Relaxed crystal structures

CsNaTiS3 (Cmcm), relaxed in r2SCAN+rVV10:
{"group": "Cmcm", "cell": {"a": 7.179, "b": 12.888, "c": 6.78}, "sites": [["Cs", "4c", 0, 0.7404, 0.25], ["Na", "4c", 0, 0.4301, 0.25], ["Ti", "4c", 0, 0.0509, 0.25], ["S", "4c", 0, 0.2205, 0.25], ["S", "8e", 0.2223, 0, 0]]}

BaCu2TiS4 (P2), relaxed in r2SCAN+rVV10:
{"group": "P2", "cell": {"a": 5.423, "b": 5.426, "c": 6.828, "beta": 111.18}, "sites": [["Ba", "1d", 0.5, 0.75, 0.5], ["Ti", "1a", 0, 0.0192, 0], ["Cu", "1a", 0, 0.5167, 0], ["Cu", "1c", 0.5, 0.0197, 0], ["S", "2e", 0.3374, 0.2567, 0.2046], ["S", "2e", 0.8532, 0.7724, 0.204]]}

Na2CdTiS4 (P2/c), relaxed in r2SCAN+rVV10:
{"group": "P2/c", "cell": {"a": 6.877, "b": 7.582, "c": 6.366, "beta": 108.56}, "sites": [["Ti", "2e", 0, 0.1276, 0.25], ["Cd", "2e", 0, 0.6223, 0.25], ["Na", "2f", 0.5, 0.3791, 0.25], ["Na", "2f", 0.5, 0.8731, 0.25], ["S", "4g", 0.2095, 0.1053, 0.0016], ["S", "4g", 0.223, 0.6458, -0.0245]]}
